Relaxed structures: amorphous SiO2/HfO2 with an oxide layer of 75% La and 25% Sr

Each slab has the added oxide between SiO2 below and HfO2 above. Learned potentials melted, quenched and relaxed it. DFT then relaxed only its middle, for up to 12 steps.

A slab (Hf24La6O107Si24Sr2), relaxed in r2SCAN:
163
Lattice="10.5 0 0 0 10.5 0 0 0 29" pbc="T T F"
O 8.038 7.598 5.018
O 9.515 9.741 5.041
O 1.297 8.131 5.104
O 1.614 5.299 5.221
O 1.598 0.231 5.268
O 8.597 4.931 5.404
O 2.584 2.646 5.518
O 6.602 9.758 5.497
Si 8.099 9.102 5.648
Si 0.568 9.525 5.601
Si 1.216 6.733 5.945
O 4.185 0.449 5.979
O 0.085 3.268 6.016
Si 1.607 3.85 6.026
Si 8.619 6.443 5.982
Si 2.69 1.112 6.101
O 10.165 6.702 6.384
Si 9.147 3.828 6.48
O 7.977 2.748 6.645
Si 5.559 10.349 6.637
O 0.426 9.484 7.228
O 2.138 6.81 7.28
O 8.351 9.051 7.26
O 6.371 1.012 7.384
O 7.773 6.522 7.355
O 2.039 4.202 7.544
O 2.243 1.185 7.67
O 9.152 0.88 7.845
Si 7.746 1.691 7.841
O 5.19 9.317 7.869
O 9.245 4.48 7.988
Si 9.56 9.828 8.015
Si 2.451 5.575 8.292
Si 8.066 5.465 8.536
O 4.051 5.562 8.538
O 6.657 4.666 8.615
Si 2.655 0.888 9.199
O 7.399 2.411 9.242
O 4.303 0.792 9.339
Si 5.302 10.052 9.32
Si 5.354 5.221 9.43
O 9.521 9.268 9.573
O 6.807 0.01 9.75
O 1.765 5.67 9.773
O 2.347 2.326 9.914
O 2.007 10.141 9.901
O 8.544 6.015 9.963
O 5.912 6.6 10.204
Si 7.27 1.394 10.475
O 4.947 8.982 10.515
O 4.997 4.267 10.669
O 8.814 1.356 10.923
Si 9.114 8.854 11.095
Si 6.02 7.91 11.153
O 7.504 8.559 11.278
Si 1.51 5.355 11.374
Si 2.258 2.406 11.502
Si 9.11 5.949 11.482
O 6.221 1.714 11.635
O 10.415 5.006 11.579
O 9.749 7.471 11.686
Sr 2.664 8.852 11.714
O 0.967 1.493 11.921
O 2.218 3.967 11.917
Si 9.916 1.085 12.054
O 3.53 1.679 12.229
O 9.796 9.936 12.157
O 1.987 6.57 12.295
La 5.641 5.024 12.593
O 7.984 5.533 12.569
O 5.403 7.489 12.583
Si 5.056 1.662 12.796
O 9.436 2.035 13.263
O 5.391 2.986 13.681
O 5.245 0.385 13.756
O 2.711 8.974 14.248
Sr 0.677 7.51 14.421
La 5.076 8.599 14.757
Si 9.672 1.875 14.861
O 8.729 7.72 15.039
O 8.818 0.499 15.089
O 0.688 1.882 15.382
La 6.621 1.693 15.517
La 8.261 5.52 15.544
O 8.86 3.069 15.612
La 2.283 0.094 15.869
O 5.934 6.523 15.956
O 6.643 9.849 16.078
Hf 8.639 9.319 16.2
O 0.021 5.859 16.309
O 0.239 9.361 16.327
O 5.991 3.447 16.646
O 4.179 9.544 16.687
La 0.413 3.096 17.59
O 3.783 1.786 17.729
O 8.942 0.077 17.844
O 7.693 5.184 17.82
O 2.02 4.776 17.898
Hf 5.988 6.316 17.92
O 7.179 8.188 17.892
Hf 5.624 9.667 18.047
O 1.323 0.903 18.061
O 6.483 1.094 18.147
Hf 0.732 6.399 18.089
O 1.83 8.21 18.079
Hf 5.378 2.848 18.413
O 9.774 7.83 18.528
Hf 0.27 9.704 18.512
O 4.766 4.904 18.714
O 4.765 7.738 18.738
O 9.181 2.677 19.042
O 10.113 5.168 19.185
Hf 8.12 1.025 19.507
Hf 2.854 1.23 19.499
O 4.131 10.112 19.45
Hf 2.971 4.501 19.648
Hf 8.322 4.514 19.601
Hf 3.078 8.322 19.634
Hf 8.188 8.258 19.679
O 4.102 2.799 20.037
O 1.597 2.942 19.968
O 6.887 2.938 20.017
O 2.06 6.419 20.014
O 7.188 6.403 20.034
O 6.842 9.799 20.015
O 1.676 9.869 20.103
O 9.444 9.934 20.098
O 2.851 1.142 21.724
O 8.102 1.142 21.728
O 2.849 4.642 21.726
O 8.101 4.641 21.73
O 2.852 8.142 21.723
O 8.103 8.141 21.729
O 0.323 1.142 21.917
O 5.574 1.142 21.921
O 0.321 4.643 21.921
O 5.571 4.64 21.92
O 0.323 8.142 21.92
O 5.575 8.141 21.919
Hf 1.437 2.893 22.207
Hf 6.689 2.892 22.213
Hf 1.437 6.393 22.207
Hf 6.688 6.39 22.211
Hf 1.439 9.892 22.205
Hf 6.689 9.891 22.21
Hf 4.101 1.14 23.31
Hf 9.354 1.14 23.311
Hf 4.1 4.639 23.311
Hf 9.351 4.641 23.314
Hf 4.102 8.14 23.307
Hf 9.352 8.142 23.313
O -0.001 2.89 23.734
O 2.806 2.893 23.682
O 5.248 2.891 23.737
O 8.058 2.894 23.688
O 2.805 6.396 23.681
O 5.246 6.389 23.733
O 8.056 6.393 23.686
O 10.499 6.392 23.735
O 0 9.892 23.733
O 2.807 9.895 23.68
O 5.248 9.89 23.733
O 8.057 9.894 23.686

A slab (Hf24La6O107Si24Sr2), relaxed in r2SCAN:
163
Lattice="10.5 0 0 0 10.5 0 0 0 30" pbc="T T F"
O 3.55 8.438 5.498
O 6.117 7.909 5.56
O 8.722 7.001 5.731
O 0.806 8.001 5.693
O 2.307 5.9 5.939
Si 2.321 7.546 6.12
O 5.354 0.035 6.157
O 6.654 5.325 6.2
Si 4.986 8.916 6.185
Si 7.18 6.887 6.29
O 6.625 2.439 6.562
Si 10.06 7.42 6.597
O 7.717 10.283 7.026
Si 6.469 0.862 7.082
O 0.992 3.598 7.133
Si 6.401 3.985 7.143
Si 1.484 5.181 7.188
O 0.138 6.085 7.357
O 9.618 8.591 7.649
O 4.889 4.062 7.713
O 2.421 7.739 7.735
O 7.299 7.582 7.776
O 4.834 8.659 7.791
Si 8.091 9.01 8.013
O 7.447 4.266 8.342
O 2.571 5.163 8.414
Si 1.266 2.675 8.468
O 0.709 1.144 8.581
Si 3.432 8.661 8.585
O 2.777 10.134 8.578
O 6.251 1.048 8.707
O 2.889 2.609 8.659
Si 3.678 4.028 8.779
O 7.754 9.45 9.499
Si 1.611 0.224 9.568
O 0.83 3.399 9.89
Si 7.474 4.217 9.945
Si 6.838 0.181 10
O 3.496 7.947 10.036
O 4.077 4.474 10.249
O 0.613 9.668 10.157
O 8.782 3.444 10.539
O 7.6 5.726 10.548
O 6.276 3.395 10.597
O 2.133 1.242 10.836
O 7.87 1.043 10.858
O 10.109 7.484 10.944
O 5.685 10.026 10.959
Si 1.183 2.537 11.255
Si 5.056 4.052 11.477
Si 0.277 8.823 11.529
Si 8.732 2.153 11.602
La 10.044 5.474 11.592
Si 3.083 7.636 11.588
O 10.319 1.875 11.789
O 2.765 6.074 11.955
O 6.839 7.795 12.036
Si 7.056 6.191 12.079
O 1.813 8.481 12.051
O 5.647 5.389 12.216
O 1.683 3.631 12.34
Si 5.771 8.967 12.27
O 4.39 2.982 12.387
O 4.317 8.248 12.429
O 10.05 9.585 12.693
O 8.107 2.541 12.994
La 3.981 0.889 13.071
Si 2.171 5.093 13.149
O 8.24 5.791 13.066
O 5.893 9.911 13.547
O 0.722 5.701 13.57
O 2.425 0.013 14.333
O 3.054 4.755 14.39
Si 8.371 2.379 14.642
O 8.738 0.859 15.02
O 9.553 3.418 15.021
La 0.14 9.733 14.965
O 4.129 2.073 15.144
O 6.864 2.834 15.151
O 9.144 8.028 15.446
La 1.571 2.868 15.578
La 9.62 5.899 15.596
Sr 7.2 9.518 15.621
Si 5.482 2.502 15.953
Sr 3.389 6.208 16.317
La 3.438 9.935 16.415
O 1.664 8.204 16.516
O 1.131 0.906 16.575
O 1.061 4.783 16.565
O 5.222 8.211 16.56
O 5.764 1.069 16.723
O 5.187 3.763 16.948
O 7.343 6.224 18.235
O 10.088 6.331 18.161
O 2.187 2.836 18.258
O 10.126 2.809 18.331
O 4.816 6.219 18.348
O 7.39 9.701 18.276
O 10.172 9.746 18.275
O 7.176 2.748 18.516
O 2.154 6.268 18.474
Hf 0.893 8.05 18.492
Hf 5.915 7.975 18.512
O 4.867 9.789 18.524
O 2.226 9.874 18.461
Hf 0.751 1.024 18.583
Hf 0.776 4.58 18.605
Hf 6.11 4.591 18.613
Hf 6.204 0.867 18.704
O 4.568 1.3 19.829
Hf 8.681 6.33 19.831
Hf 8.711 2.796 19.884
O 4.56 4.336 19.907
Hf 3.474 6.241 19.945
Hf 8.752 9.691 19.856
Hf 3.247 2.791 19.96
Hf 3.47 9.779 19.99
O 9.77 1.008 20.053
O 9.781 4.59 20.054
O 4.57 7.975 20.108
O 9.869 7.989 20.061
O 7.277 4.589 20.345
O 7.298 8.001 20.282
O 2.064 8.076 20.309
O 7.32 0.925 20.389
O 2.011 1.064 20.361
O 2.006 4.521 20.366
O 3.182 2.784 22.029
O 8.431 2.782 22.027
O 3.183 6.273 22.027
O 8.431 6.278 22.026
O 3.185 9.774 22.023
O 8.437 9.776 22.026
O 0.652 2.777 22.218
O 5.902 2.779 22.221
O 0.653 6.276 22.218
O 5.904 6.276 22.223
O 0.657 9.777 22.225
O 5.908 9.775 22.215
Hf 1.769 1.028 22.508
Hf 7.02 1.028 22.503
Hf 1.772 4.528 22.509
Hf 7.021 4.527 22.509
Hf 1.772 8.025 22.505
Hf 7.024 8.026 22.509
Hf 4.434 2.777 23.614
Hf 9.683 2.777 23.612
Hf 4.434 6.275 23.615
Hf 9.685 6.276 23.612
Hf 4.437 9.774 23.607
Hf 9.684 9.776 23.614
O 0.328 1.028 24.036
O 3.137 1.029 23.978
O 5.579 1.024 24.028
O 8.385 1.03 23.98
O 0.332 4.524 24.035
O 3.139 4.534 23.988
O 5.583 4.523 24.039
O 8.389 4.534 23.985
O 0.334 8.024 24.035
O 3.141 8.027 23.977
O 5.584 8.028 24.035
O 8.391 8.029 23.984

A slab (Hf24La6O107Si24Sr2), relaxed in r2SCAN:
163
Lattice="10.5 0 0 0 10.5 0 0 0 29" pbc="T T F"
O 10.174 3.996 5.002
O 0.719 6.55 5.07
O 10.313 9.225 5.163
O 7.575 3.194 5.304
O 9.475 1.37 5.394
O 2.319 4.42 5.381
O 6.128 1.006 5.48
Si 0.816 5 5.634
Si 9.132 2.937 5.711
O 4.923 3.544 5.655
Si 0.765 8.012 5.774
O 2.261 8.677 5.834
O 4.152 6.164 5.923
Si 10.264 0.127 6.047
Si 6.217 2.586 5.981
O 5.412 8.695 6.057
O 3.888 0.28 6.234
Si 3.755 4.588 6.153
O 1.303 0.606 6.263
Si 5.433 10.312 6.375
Si 2.505 10.096 6.636
Si 4.936 7.294 6.799
O 0.504 5.069 7.232
O 6.242 6.45 7.246
O 9.269 3.171 7.315
O 0.287 7.834 7.318
O 9.679 10.195 7.51
O 6.409 2.52 7.606
O 3.454 4.271 7.717
O 8.171 8.088 7.668
O 6.099 10.469 7.857
Si 9.75 4.507 8.1
O 4.032 7.667 8.104
Si 9.619 8.668 8.068
O 8.523 5.543 8.226
Si 7.463 6.754 8.239
O 2.544 9.824 8.228
Si 6.594 1.3 8.668
Si 3.436 8.787 9.101
O 8.122 1.266 9.215
Si 3.369 4.232 9.306
O 2.183 3.17 9.572
O 10.212 4.281 9.595
O 6.814 6.964 9.731
O 9.779 8.331 9.668
O 4.655 9.412 9.913
O 5.679 1.283 10.007
O 4.707 3.691 10.033
O 3.041 5.655 9.977
O 0.091 1.863 10.231
O 2.4 8.185 10.178
Si 0.768 3.31 10.288
Si 9.03 1.462 10.546
Si 4.833 0.197 10.919
O 0.741 6.398 10.923
Si 2.339 6.746 10.95
Si 9.991 7.405 11.017
Si 7.008 6.482 11.286
O 9.341 0.146 11.359
O 3.37 0.665 11.384
O 8.66 6.5 11.366
O 8.336 2.61 11.465
O 6.216 5.095 11.52
Si 5.127 3.902 11.578
O 0.995 3.863 11.786
O 5.701 10.171 12.171
La 1.407 0.085 12.313
O 10.247 8.325 12.318
O 3.713 4.048 12.427
O 2.909 6.883 12.422
O 5.886 2.8 12.518
O 6.522 7.397 12.518
La 7.91 9.405 12.579
Si 7.502 2.638 12.887
Si 2.16 3.761 12.936
O 1.953 2.255 13.539
O 7.778 1.219 13.621
Sr 4.432 8.584 13.564
O 8.006 3.862 13.807
O 2.094 9.196 13.784
O 1.787 4.806 14.121
La 1 7.197 14.201
La 10.148 3.316 14.672
O 8.289 8.628 14.712
Sr 4.359 3.35 14.862
La 7.524 6.517 15.37
La 7.457 0.204 15.735
O 9.824 5.377 15.653
O 5.443 1.527 15.823
O 5.667 8.849 15.844
O 9.762 1.498 15.901
O 5.694 5.002 15.926
O 1.033 7.643 16.439
O 0.949 3.326 17.383
O 3.743 3.396 17.455
O 6.562 6.83 17.536
O 8.938 3.525 17.582
Hf 10.241 5.092 17.634
O 8.982 10.132 17.581
Hf 4.913 1.582 17.693
O 3.999 6.878 17.664
O 9.234 6.934 17.694
O 3.828 10.254 17.665
O 1.023 10.465 17.668
Hf 10.326 1.627 17.801
Hf 5.21 8.598 17.761
Hf 10.497 8.665 17.761
Hf 5.266 5.112 17.86
O 6.404 0.246 18.046
O 6.181 3.077 18.269
O 1.421 5.366 18.81
Hf 2.439 3.437 19.004
Hf 2.482 10.397 19.147
Hf 7.83 3.533 19.233
Hf 2.724 6.901 19.213
Hf 7.833 6.904 19.173
O 1.409 8.454 19.174
Hf 7.888 10.183 19.248
O 6.64 8.573 19.298
O 1.339 1.738 19.354
O 6.664 5.218 19.413
O 8.893 1.614 19.504
O 3.852 1.629 19.581
O 3.863 5.072 19.61
O 9.212 5.132 19.597
O 3.903 8.634 19.668
O 9.2 8.61 19.672
O 2.743 3.382 21.294
O 7.994 3.384 21.299
O 2.734 6.868 21.297
O 7.984 6.868 21.299
O 2.741 10.372 21.296
O 7.993 10.372 21.297
O 0.017 3.374 21.489
O 5.268 3.377 21.491
O 0.011 6.87 21.493
O 5.26 6.876 21.498
O 0.018 10.369 21.485
O 5.263 10.373 21.492
Hf 4.153 1.627 21.78
Hf 9.404 1.621 21.779
Hf 4.147 5.125 21.784
Hf 9.394 5.121 21.785
Hf 4.147 8.623 21.784
Hf 9.399 8.62 21.781
Hf 1.485 3.373 22.877
Hf 6.736 3.376 22.881
Hf 1.48 6.869 22.881
Hf 6.731 6.874 22.884
Hf 1.484 10.369 22.877
Hf 6.734 10.373 22.878
O 2.775 1.625 23.245
O 8.027 1.626 23.245
O 8.024 8.621 23.25
O 0.336 1.619 23.304
O 5.587 1.625 23.307
O 0.33 5.12 23.311
O 2.771 5.122 23.255
O 5.58 5.125 23.313
O 8.021 5.125 23.26
O 0.332 8.622 23.309
O 2.772 8.621 23.252
O 5.582 8.628 23.314

A slab (Hf24La6O107Si24Sr2), relaxed in r2SCAN:
163
Lattice="10.5 0 0 0 10.5 0 0 0 30" pbc="T T F"
O 3.506 0.895 5.494
O 6.03 0.002 5.621
O 0.724 1.404 5.644
O 8.492 1.073 5.722
O 3.828 8.836 5.933
Si 4.524 10.298 6.157
Si 2.151 1.126 6.377
Si 9.848 1.529 6.501
O 1.508 7.546 6.494
Si 7.138 0.727 6.567
O 4.62 3.964 6.606
O 7.426 4.479 6.55
O 1.972 4.996 6.703
O 9.909 5.659 6.784
O 9.697 3.078 6.908
Si 2.565 8.672 6.977
O 6.497 2.115 7.137
O 1.912 10.171 7.099
Si 6.124 3.7 7.209
Si 0.924 6.165 7.168
O 2.488 2.455 7.273
Si 3.104 3.962 7.273
Si 8.919 4.444 7.256
O 4.598 0.019 7.795
O 9.974 0.565 7.815
O 7.571 10.186 7.75
O 3.237 8.404 8.452
Si 8.942 10.105 8.633
O 3.309 4.565 8.739
O 0.801 6.593 8.738
O 6.092 4.233 8.752
O 8.658 4.427 8.875
O 9.435 8.549 8.867
Si 4.135 9.627 9.08
Si 4.768 4.81 9.539
Si 10.277 7.427 9.7
O 4.836 6.306 9.947
O 5.382 9.01 9.879
O 3.258 0.05 10.114
O 8.839 0.4 10.056
Si 8.865 4.822 10.408
O 9.24 6.419 10.48
O 0.672 8.17 10.809
O 6.906 1.98 10.905
O 4.915 3.85 10.909
O 10.062 3.958 11.089
Si 7.898 0.762 11.317
O 7.509 4.557 11.281
Si 5.793 9.051 11.426
Si 6.357 3.394 11.502
O 7.18 9.836 11.59
Si 3.217 0.112 11.743
Sr 3.554 6.495 11.819
O 4.745 10.17 12.153
Si 0.785 8.766 12.321
O 2.307 9.379 12.305
O 2.946 1.552 12.41
O 1.652 5.096 12.442
O 5.791 7.822 12.418
Si 0.37 4.138 12.496
O 10.298 9.993 12.596
O 8.48 1.098 12.811
O 6.164 3.169 13.096
O 0.746 2.673 13.164
O 0.397 7.628 13.38
O 9.894 4.805 13.632
Si 9.221 10.418 13.744
Si 2.203 2.182 13.771
O 5.053 5.375 13.986
La 8.377 6.701 13.972
O 3.249 7.295 14.121
O 8.271 9.141 14.188
Si 6.025 4.11 14.407
La 5.763 9.719 14.355
O 2.81 3.516 14.539
La 1.316 6.004 14.699
O 2.207 1.003 14.844
O 7.422 4.723 14.866
Si 4.427 6.575 14.926
O 9.835 0.51 15.105
O 7.033 0.824 15.323
Sr 9.087 2.908 15.305
O 5.568 7.574 15.455
O 5.37 3.219 15.62
O 9.753 6.576 15.809
O 3.658 5.818 16.168
O 4.705 10.383 16.277
Hf 3.536 3.805 16.469
Hf 5.99 1.395 16.857
O 1.744 3.09 17.029
La 8.87 9.769 16.97
La 2.216 0.579 17.05
O 7.666 7.779 17.29
O 7.673 2.324 17.432
O 9.805 4.212 17.455
O 4.294 2.356 17.748
Hf 9.105 6.374 17.708
La 5.4 8.301 17.806
O 0.062 0.326 18.227
O 10.207 8.156 18.205
O 6.706 10.345 18.192
O 7.517 5.112 18.386
O 3.35 9.439 18.413
O 3.236 4.629 18.49
Hf 1.065 4.096 18.708
Hf 8.571 3.334 18.877
O 0.194 5.855 19.063
O 2.437 1.411 19.615
O 10.468 2.723 19.582
O 5.238 6.719 19.618
Hf 3.877 2.85 19.723
O 8.329 1.554 19.966
Hf 10.277 0.718 20.122
O 5.139 1.365 20.13
O 8.592 7.009 20.06
Hf 0.109 7.68 20.062
Hf 6.864 0.221 20.194
Hf 7.069 5.827 20.21
Hf 3.497 5.851 20.213
O 2.075 7.129 20.235
Hf 3.366 10.209 20.174
O 2.159 4.104 20.565
O 5.065 4.262 20.639
O 5.24 9.385 20.641
O 1.375 9.599 20.622
O 8.834 9.674 20.584
O 8.298 4.239 20.675
O 3.423 0.287 22.295
O 6.926 0.288 22.297
O 10.428 0.289 22.291
O 3.414 5.539 22.287
O 6.919 5.538 22.283
O 10.429 5.538 22.287
O 3.426 3.011 22.488
O 6.93 3.013 22.485
O 10.428 3.012 22.49
O 3.422 8.263 22.488
O 6.923 8.262 22.48
O 10.422 8.264 22.483
Hf 1.677 4.129 22.776
Hf 5.176 4.128 22.769
Hf 8.68 4.127 22.772
Hf 1.672 9.38 22.776
Hf 5.173 9.38 22.779
Hf 8.674 9.38 22.775
Hf 3.427 1.542 23.879
Hf 6.929 1.545 23.879
Hf 10.428 1.541 23.879
Hf 3.419 6.79 23.873
Hf 6.921 6.792 23.868
Hf 10.422 6.794 23.872
O 8.681 0.249 24.249
O 1.673 5.5 24.249
O 5.169 5.499 24.238
O 8.673 5.502 24.239
O 1.675 0.249 24.251
O 5.176 0.25 24.252
O 1.679 2.692 24.306
O 5.18 2.692 24.298
O 8.677 2.692 24.305
O 1.669 7.942 24.302
O 5.174 7.939 24.301
O 8.669 7.942 24.299

A slab (Hf24La6O107Si24Sr2), relaxed in r2SCAN:
163
Lattice="10.5 0 0 0 10.5 0 0 0 29" pbc="T T F"
O 4.682 3.587 5.032
O 3.889 1.062 5.117
O 7.399 4.626 5.144
O 5.248 6.187 5.11
O 4.439 8.883 5.207
O 0.279 1.008 5.549
O 2.062 2.992 5.469
Si 5.783 4.693 5.528
O 9.86 3.636 5.721
Si 3.622 2.554 5.755
O 8.658 9.953 5.805
O 9.553 6.292 5.878
Si 5.192 7.603 5.905
Si 4.602 10.347 5.914
Si 0.587 2.57 6.041
Si 8.778 4.847 6.045
O 6.201 0.14 6.081
O 6.732 8.081 6.182
O 0.325 8.695 6.316
Si 10.162 10.208 6.346
Si 7.301 9.563 6.584
Si 10.303 7.266 6.97
O 5.727 4.439 7.12
O 4.367 7.405 7.275
O 3.867 2.398 7.375
O 4.069 10.345 7.459
O 8.222 4.952 7.591
O 1.017 6.368 7.586
O 0.714 2.523 7.657
O 10.142 0.188 7.901
O 9.318 7.638 8.214
O 7.586 9.566 8.187
Si 6.739 4.906 8.278
Si 4.22 1.172 8.401
O 8.719 2.071 8.605
Si 10.347 1.604 8.668
Si 4.479 6.776 8.748
O 5.847 1.432 8.841
O 3.186 5.814 8.921
O 5.956 6.128 8.955
Si 1.683 6.56 9.072
Si 8.418 8.584 9.186
Si 7.255 2.143 9.359
O 6.86 3.73 9.415
O 1.638 8.096 9.464
O 3.235 1.05 9.63
O 4.417 7.977 9.839
O 0.546 1.642 10.071
O 9.219 9.71 10.088
Sr 2.623 3.297 10.239
O 1.116 5.655 10.322
O 7.609 7.762 10.32
La 1.43 10.04 10.595
O 7.691 1.482 10.826
Si 8.485 0.104 11.271
Si 4.149 7.907 11.443
O 3.203 6.629 11.709
Si 1.701 5.942 11.873
Si 7.178 8.097 11.91
O 3.383 9.287 11.929
O 7.256 9.772 11.912
O 9.772 0.219 12.207
O 5.587 7.766 12.157
O 4.177 2.944 12.274
O 2.031 4.398 12.326
O 0.85 6.751 12.889
O 1.637 0.304 13.011
O 8.073 7.506 13.051
Si 3.223 3.705 13.3
Sr 6.171 1.593 13.453
Si 3.03 10 13.469
Si 0.056 0.683 13.633
O 10.081 2.207 13.796
O 4.282 0.329 13.977
O 3.814 4.905 14.212
O 2.473 2.653 14.307
O 2.87 8.788 14.479
O 10.263 10.143 14.79
O 7.034 3.438 14.963
O 6.933 9.965 15.032
La 1.953 6.677 15.08
La 8.72 8.453 15.165
La 9.26 3.659 15.371
O 1.05 4.484 15.494
Si 1.823 3.094 15.733
La 5.099 9.114 15.736
La 5.508 4.997 15.82
O 6.94 6.954 16.19
O 10.499 7.132 16.169
O 0.598 2.161 16.314
O 3.942 6.903 16.296
O 3.016 3.034 16.829
O 8.796 2.973 17.796
O 5.395 0.475 17.893
O 5.552 3.019 17.936
O 1.965 8.314 17.938
O 8.839 8.276 17.916
O 8.841 0.472 18.012
O 8.909 5.705 18.007
O 1.91 5.775 18.023
O 5.4 8.287 18.029
O 1.969 0.732 18.134
O 5.43 5.702 18.127
Hf 0.14 7.095 18.138
Hf 0.034 1.625 18.175
Hf 7.174 7.056 18.236
Hf 3.785 1.799 18.257
Hf 3.635 7.082 18.299
Hf 7.166 1.793 18.37
O 0.359 3.277 19.283
Hf 8.952 4.408 19.482
Hf 8.896 9.587 19.533
Hf 1.919 9.671 19.505
O 3.564 3.289 19.578
Hf 5.46 4.363 19.575
Hf 1.924 4.564 19.59
Hf 5.402 9.645 19.562
O 0.159 8.536 19.674
O 7.234 3.215 19.808
O 7.155 8.512 19.788
O 3.651 8.559 19.803
O 0.123 0.54 19.97
O 3.763 0.585 19.988
O 7.114 0.556 19.977
O 7.199 5.737 19.968
O 0.147 5.751 19.991
O 3.672 5.792 20.008
O 1.917 4.639 21.661
O 5.416 4.639 21.66
O 8.911 4.641 21.663
O 1.927 9.89 21.657
O 5.428 9.889 21.662
O 8.922 9.891 21.658
O 1.92 1.919 21.851
O 5.421 1.917 21.858
O 8.92 1.921 21.854
O 1.921 7.168 21.855
O 5.423 7.169 21.857
O 8.922 7.169 21.856
Hf 0.17 0.806 22.137
Hf 3.67 0.805 22.141
Hf 7.171 0.805 22.144
Hf 0.17 6.055 22.143
Hf 3.671 6.055 22.142
Hf 7.17 6.054 22.145
Hf 1.917 3.39 23.244
Hf 5.417 3.393 23.246
Hf 8.917 3.391 23.248
Hf 1.924 8.643 23.243
Hf 5.425 8.642 23.247
Hf 8.924 8.642 23.244
O 0.163 4.687 23.617
O 3.666 4.69 23.618
O 7.16 4.687 23.621
O 0.173 9.938 23.61
O 3.675 9.941 23.618
O 7.176 9.938 23.62
O 0.169 2.244 23.668
O 3.665 2.247 23.666
O 7.169 2.244 23.672
O 0.174 7.496 23.671
O 3.672 7.498 23.666
O 7.175 7.495 23.672

A slab (Hf24La6O107Si24Sr2), relaxed in r2SCAN:
163
Lattice="10.5 0 0 0 10.5 0 0 0 29" pbc="T T F"
O 6.951 3.549 5.122
O 6.337 0.711 5.191
O 8.089 6.135 5.447
O 4.456 2.57 5.492
O 9.718 8.455 5.504
Si 6.037 2.273 5.633
O 7.079 8.586 5.673
O 1.895 8.942 5.656
O 0.237 0.528 5.798
Si 8.378 7.651 6.039
O 2.039 2.406 6.129
Si 7.242 4.876 6.094
Si 0.393 9.435 6.097
Si 6.135 9.835 6.113
O 3.613 6.975 6.183
O 4.548 9.423 6.163
O 5.799 5.492 6.487
Si 3.227 8.515 6.511
O 9.952 2.892 6.619
Si 0.662 1.818 6.704
Si 3.451 2.865 6.748
O 3.433 4.455 7.03
Si 4.321 5.8 7.053
O 6.229 2.314 7.231
O 8.01 4.345 7.438
O 8.595 7.397 7.627
O 6.647 10.227 7.61
O 0.296 9.447 7.71
Si 8.977 3.139 7.902
O 2.76 8.645 8.085
Si 6.831 1.205 8.231
O 3.767 2.085 8.165
O 0.946 1.65 8.315
O 8.358 1.677 8.333
O 4.397 6.359 8.55
Si 1.286 8.733 8.772
O 0.512 7.299 8.949
O 9.95 3.603 9.106
Si 9.333 7.38 9.083
Si 0.663 2.644 9.561
Si 3.536 2.796 9.62
O 6.234 1.241 9.741
O 2.045 3.442 9.722
O 8.856 5.973 9.771
O 4.479 4.087 9.994
Si 4.239 5.727 10.04
O 8.948 8.613 9.991
O 1.571 9.48 10.199
O 3.705 1.668 10.736
O 2.765 6.011 10.667
O 5.449 6.383 10.886
O 0.239 1.967 10.99
Si 6.735 1.206 11.297
O 8.371 1.278 11.303
Si 9.076 5.519 11.293
La 3.441 10.086 11.443
O 8.934 3.918 11.514
Sr 9.951 9.774 11.58
O 0.102 5.971 11.707
Si 9.407 2.435 11.888
O 6.274 10.223 11.876
Si 1.725 5.744 11.952
O 7.849 6.132 12.185
O 6.2 2.299 12.305
Si 6.234 6.397 12.334
O 2.011 4.36 12.666
La 4.11 3.277 12.888
O 2.176 7.002 12.882
O 6.096 7.92 12.898
O 2.914 1.18 13.193
Si 6.774 9.349 13.23
O 5.435 5.416 13.302
O 9.56 2.221 13.45
O 2.177 9.386 13.547
O 8.362 9.398 13.473
Si 2.13 7.846 14.245
Si 2.4 0.301 14.43
O 5.981 9.962 14.511
Sr 7.057 2.088 14.751
O 4.995 3.316 14.945
O 3.535 7.632 15.059
O 0.804 7.795 15.103
O 1.028 0.685 15.208
La 0.123 3.149 15.426
O 3.514 0.011 15.551
La 9.674 9.429 15.623
La 4.671 5.358 15.672
O 2.09 4.118 16.011
Hf 4.903 8.953 15.959
O 8.386 3.583 16.203
O 6.234 7.471 16.195
O 8.401 0.725 16.276
O 3.548 8.827 17.633
La 2.28 0.493 17.658
O 0.736 2.434 17.692
O 8.508 8.992 17.699
O 5.9 9.606 17.654
O 3.573 2.441 17.786
O 6.038 5.43 17.759
O 3.432 5.793 17.784
O 8.592 5.813 17.815
O 0.756 8.992 17.778
O 6.437 2.192 17.865
Hf 7.514 4.003 17.918
Hf 7.443 0.397 17.991
Hf 2.247 4.01 18.027
O 0.886 5.769 17.971
Hf 7.34 7.325 17.991
Hf 2.164 7.4 18.282
O 9.01 0.573 19.222
Hf 4.887 2.256 19.344
O 8.982 3.755 19.272
Hf 4.782 5.651 19.426
Hf 9.996 5.7 19.378
Hf 4.771 9.244 19.414
Hf 10.017 9.152 19.373
O 3.776 0.451 19.47
Hf 10.294 2.179 19.462
O 6.187 7.474 19.648
O 8.915 7.456 19.633
O 3.686 4.006 19.655
O 3.618 7.448 19.737
O 0.948 0.451 19.822
O 0.984 3.928 19.844
O 6.235 3.966 19.842
O 6.284 0.383 19.851
O 0.93 7.498 19.884
O 5.081 2.205 21.504
O 10.332 2.204 21.497
O 5.081 5.704 21.505
O 10.332 5.705 21.498
O 5.082 9.204 21.504
O 10.333 9.204 21.499
O 2.359 2.199 21.699
O 7.607 2.2 21.7
O 2.359 5.7 21.698
O 7.608 5.7 21.699
O 2.361 9.2 21.696
O 7.61 9.199 21.7
Hf 1.248 0.449 21.983
Hf 6.497 0.448 21.988
Hf 1.247 3.95 21.982
Hf 6.496 3.95 21.988
Hf 1.247 7.449 21.982
Hf 6.496 7.45 21.988
Hf 3.832 2.198 23.089
Hf 9.085 2.199 23.083
Hf 3.831 5.699 23.088
Hf 9.084 5.699 23.084
Hf 3.832 9.198 23.087
Hf 9.085 9.198 23.086
O 2.687 0.449 23.511
O 7.939 0.449 23.511
O 5.128 0.451 23.46
O 10.379 0.453 23.456
O 7.939 3.95 23.51
O 2.687 3.95 23.51
O 5.128 3.951 23.462
O 10.379 3.951 23.454
O 2.686 7.449 23.509
O 7.939 7.449 23.512
O 5.128 7.452 23.462
O 10.38 7.452 23.456
